Relaxed point defects in InAlP2 (P-4m2)

Each is one defect in a periodic cell, named by the atoms that it adds and removes. Nearby atoms may have rearranged, and its site needn't be the most stable one. Unless it was free, the lattice is the bulk crystal's, which may come from another functional.

Mn in place of one In atom (Al12In11MnP24, charge +4, atomic moments summing to 2.4 μB), relaxed in r2SCAN:
48
Lattice="-4.0164 -8.0328 -5.6932 4.0164 -8.0328 5.6932 -8.0328 4.0164 5.6932" pbc="T T T"
Al -6.048 -6.068 -2.875
P -2.005 -12.001 -1.558
P -6.029 -8.044 -1.56
P -6.063 -4.052 -1.588
P -2.038 -4.068 -1.574
P -1.999 -8.042 -1.534
In -4.012 -12.023 -0.035
In -4.022 -8.042 -0.027
In 0.011 -8.036 0.024
In -8.065 -4.034 -0.023
In -4.045 -4.042 -0.044
Mn -0.013 0 0.011
P -0.017 -14.213 1.421
P 0.005 -1.851 1.416
P -8.038 -2.016 1.548
P -4.027 -2.027 1.546
P -4.035 -10.055 1.63
P 0.028 -10.057 1.594
P -8.022 -6.034 1.558
P -3.997 -6.038 1.582
P 0.051 -6.007 1.578
Al -10.028 -5.981 2.828
Al -1.96 -6.006 2.836
Al -10.048 -2.065 2.823
Al -6.03 -2.023 2.841
Al -2.014 -1.972 2.799
Al -6.07 -10.011 2.888
Al -1.982 -10.042 2.857
Al -6.008 -6.022 2.854
P -1.945 -8.016 4.13
P -6.045 -4.018 4.138
P -1.977 -3.98 4.102
P -6.044 -0.018 4.136
P -6.01 -8.017 4.158
P -6.227 -12.054 4.258
P 2.186 -8.026 4.253
In -3.973 -8.033 5.647
In -4.004 -3.999 5.612
In -4.029 -0.004 5.644
In -8.023 -8.025 5.676
In 0.036 -8.019 5.711
In -8.054 -0.011 5.658
P -4.024 -6.013 7.24
P -0.045 -5.979 7.286
P -4.013 -2.008 7.254
Al -5.996 -6.061 8.569
Al -2.071 -6.049 8.567
Al -5.985 -1.965 8.572

Mn in place of one In atom (Al12In11MnP24, charge +2, atomic moments summing to 2.4 μB), loosely relaxed in r2SCAN:
48
Lattice="-4.0164 -8.0328 -5.6932 4.0164 -8.0328 5.6932 -8.0328 4.0164 5.6932" pbc="T T T"
Al -6.072 -6.071 -2.861
P -2.019 -12.009 -1.561
P -6.026 -8.043 -1.555
P -2.049 -4.062 -1.574
P -6.062 -4.049 -1.587
P -2.015 -8.04 -1.535
In -4.019 -12.024 0.007
In -4.03 -8.044 0.025
In -8.057 -4.026 0.016
In -4.05 -4.039 -0.006
P -0.022 -14.213 1.425
P 0.004 -1.85 1.423
P -8.017 -6.031 1.543
P -8.035 -2.011 1.538
P -4.027 -2.023 1.53
P -4.037 -10.054 1.599
P 0.02 -10.06 1.583
P -4 -6.03 1.555
P 0.041 -6.005 1.576
Al -10.007 -5.981 2.826
Al -6.001 -6.013 2.843
Al -1.985 -6.006 2.841
Al -10.034 -2.063 2.818
Al -6.027 -2.021 2.838
Al -2.033 -1.973 2.817
Al -6.066 -10.008 2.867
Al -2.006 -10.045 2.857
P -5.995 -8.016 4.145
P -1.947 -8.021 4.127
P -6.026 -4.015 4.137
P -1.975 -3.985 4.105
P -6.03 -0.015 4.135
P 2.182 -8.03 4.244
P -6.226 -12.054 4.251
In -8.049 -0.003 5.645
In -8.015 -8.033 5.653
In -3.971 -8.035 5.684
In 0.027 -8.019 5.739
Mn 4.003 -8.035 5.693
In -8.018 -4.017 5.696
In -3.994 -4.005 5.659
In -4.023 -0.001 5.686
P -4.019 -6.017 7.223
P -4.009 -2.011 7.234
P -0.045 -5.993 7.26
Al -5.982 -6.068 8.548
Al -2.069 -6.053 8.554
Al -5.969 -1.964 8.553

Mn in place of one In atom (Al12In11MnP24, atomic moments summing to 3.7 μB), loosely relaxed in r2SCAN:
48
Lattice="-4.0164 -8.0328 -5.6932 4.0164 -8.0328 5.6932 -8.0328 4.0164 5.6932" pbc="T T T"
Al -6.034 -6.055 -2.85
P -2.009 -12.051 -1.573
P -6.034 -4.032 -1.572
P -2.031 -4.018 -1.568
P -6.042 -8.034 -1.527
P -2.005 -8.031 -1.522
In -4.004 -12.053 -0.002
In -4.026 -8.037 0.02
In -8.079 -4.022 -0.037
In -4.036 -4.017 0.002
Mn -0.002 -0.001 0
P 0.001 -14.227 1.518
P 0.01 -10.076 1.544
P 0.016 -5.989 1.548
P -8.034 -2.018 1.535
P -4.024 -2.001 1.545
P -0.008 -1.837 1.52
P -4.02 -10.055 1.559
P -8.036 -6.011 1.551
P -4.017 -6.022 1.56
Al -2.005 -10.052 2.839
Al -10.035 -5.994 2.846
Al -6.031 -6.027 2.847
Al -1.998 -6.021 2.839
Al -10.032 -2.033 2.843
Al -6.035 -2.004 2.837
Al -2.02 -1.98 2.845
Al -6.035 -10.07 2.853
P -6.011 -8.047 4.13
P -1.98 -8.036 4.122
P -6.022 -4.013 4.131
P -1.988 -4.006 4.12
P -6.032 0.014 4.127
P -6.139 -12.05 4.196
P 2.115 -8.043 4.199
In -8.02 -8.107 5.675
In -3.993 -8.038 5.681
In 0.044 -8.029 5.675
In -8.016 -4.016 5.699
In -4.005 -4.007 5.673
In -4.04 0.009 5.703
In -8.04 0.076 5.672
P -4.013 -6.022 7.218
P -0.008 -6.023 7.244
P -4.013 -2.006 7.233
Al -6.007 -6.01 8.538
Al -2.023 -5.996 8.54
Al -6.002 -2.034 8.547

Mn in place of one In atom (Al12In11MnP24, charge -2, atomic moments summing to 4.1 μB), loosely relaxed in r2SCAN:
48
Lattice="-4.0164 -8.0328 -5.6932 4.0164 -8.0328 5.6932 -8.0328 4.0164 5.6932" pbc="T T T"
Mn -4.014 -8.037 -5.683
Al -2.043 -10.039 -2.858
Al -5.983 -6.032 -2.866
Al -2.041 -6.025 -2.858
P -1.996 -12.062 -1.568
P -6.029 -4.018 -1.559
P -2.012 -4.006 -1.562
P -6.031 -8.031 -1.542
P -2.007 -8.033 -1.543
In -3.994 -12.065 -0.001
In 0.005 -12.103 0.03
In -4.019 -8.038 0.009
In 0.001 -8.033 0.006
In -8.097 -4.017 -0.048
In -4.019 -4 0
In -0.009 -3.963 0.031
P 0.006 -14.159 1.508
P -8.051 -6.011 1.543
P -8.048 -2.019 1.538
P 0.001 -1.908 1.512
P -4.013 -10.051 1.557
P 0.01 -10.046 1.552
P -4.018 -6.019 1.558
P 0.007 -6.019 1.552
P -4.01 -1.993 1.561
Al -1.997 -10.042 2.845
Al -6.044 -6.032 2.838
Al -1.997 -6.031 2.846
Al -6.039 -2 2.833
Al -1.968 -1.996 2.83
Al -6.037 -10.082 2.855
Al 2.019 -6.066 2.867
P -6.034 -8.046 4.12
P -1.987 -8.036 4.14
P -6.03 -4.017 4.123
P -1.991 -4.016 4.129
P -6.046 0.01 4.121
P -6.138 -12.052 4.167
P 2.122 -8.036 4.182
In -4.016 -8.042 5.676
In 0.072 -8.028 5.668
In -4.01 -4.014 5.676
In -4.038 0.01 5.683
P -4.016 -6.028 7.22
P -4.021 -2.003 7.226
P 0.012 -6.032 7.253
Al -2.014 -5.99 8.543
Al -6.009 -5.989 8.559

Mn in place of one In atom (Al12In11MnP24, charge -1, atomic moments summing to 4.3 μB), loosely relaxed in r2SCAN:
48
Lattice="-4.0164 -8.0328 -5.6932 4.0164 -8.0328 5.6932 -8.0328 4.0164 5.6932" pbc="T T T"
Mn -4.013 -8.032 -5.687
Al -2.041 -10.046 -2.864
Al -5.998 -6.026 -2.868
Al -2.042 -6.024 -2.866
P -1.998 -12.055 -1.557
P -6.026 -8.034 -1.556
P -2.011 -8.035 -1.555
P -6.036 -4.018 -1.561
P -2.012 -4.015 -1.558
In -4.003 -12.057 -0.001
In 0.011 -12.095 0.02
In -4.019 -8.037 0
In -0.002 -8.034 -0.001
In -8.084 -4.018 -0.035
In -4.024 -4.008 -0.006
In -0.004 -3.97 0.019
P -0.003 -14.139 1.507
P 0.01 -10.048 1.549
P -8.046 -6.019 1.546
P 0.009 -6.017 1.548
P -8.044 -2.015 1.544
P -0.001 -1.924 1.507
P -4.018 -10.045 1.556
P -4.018 -6.021 1.551
P -4.013 -2.004 1.552
Al -1.999 -10.042 2.841
Al -6.035 -6.029 2.839
Al -1.998 -6.028 2.84
Al -6.031 -2.004 2.834
Al -1.977 -2.006 2.824
Al -6.033 -10.074 2.86
Al 2.015 -10.012 2.868
Al 2.015 -6.056 2.867
P -6.02 -8.04 4.13
P -1.991 -8.033 4.137
P -6.023 -4.016 4.132
P -1.999 -4.017 4.13
P -6.037 0.003 4.13
P -6.119 -12.05 4.176
P 2.102 -8.034 4.185
In -4.007 -8.036 5.688
In 0.056 -8.031 5.673
In -4.008 -4.014 5.688
In -4.023 0.006 5.684
P -4.016 -6.026 7.235
P 0.002 -6.027 7.248
P -4.019 -2.001 7.234
Al -2.011 -5.996 8.551

Mn in place of one In atom (Al12In11MnP24, charge +1, atomic moments summing to 3.1 μB), relaxed in r2SCAN:
48
Lattice="-4.0164 -8.0328 -5.6932 4.0164 -8.0328 5.6932 -8.0328 4.0164 5.6932" pbc="T T T"
Al -6.051 -6.05 -2.831
Al -2.009 -6.056 -2.838
P -2 -12.04 -1.553
P -2.038 -4.031 -1.558
P -6.034 -8.032 -1.531
P -2.007 -8.036 -1.519
P -6.08 -4.034 -1.546
In -4.003 -12.041 0.007
In -4.025 -8.037 0.03
In -8.131 -4.017 0.001
In -4.048 -4.022 0.008
In -0.015 -3.952 -0.017
Mn -0.009 0.003 0.007
P -0.014 -14.218 1.516
P -8.045 -6.02 1.547
P -8.052 -2.006 1.538
P -4.019 -2.007 1.547
P -0.003 -1.844 1.512
P -4.017 -10.051 1.58
P 0.014 -10.08 1.563
P -4.009 -6.022 1.566
P 0.036 -5.991 1.556
Al -6.053 -10.041 2.836
Al -6.025 -6.023 2.842
Al -1.981 -6.009 2.841
Al -6.04 -2.007 2.833
Al -1.999 -10.056 2.859
Al -10.03 -5.994 2.857
Al -2.02 -1.978 2.852
P -6.005 -8.042 4.128
P -1.927 -8.029 4.124
P -6.032 -4.013 4.123
P -1.977 -3.999 4.122
P -6.051 0.008 4.121
P -6.227 -12.061 4.163
P 2.192 -8.038 4.164
In -8.006 -8.097 5.677
In -3.97 -8.047 5.659
In 0.093 -8.032 5.705
In -8.016 -4.02 5.703
In -4.007 -4.01 5.653
In -4.045 0.014 5.681
P -4.02 -6.032 7.193
P -0.009 -6.018 7.247
P -4.008 -2.004 7.207
Al -5.988 -6.054 8.524
Al -2.051 -6.035 8.51
Al -5.972 -1.987 8.53
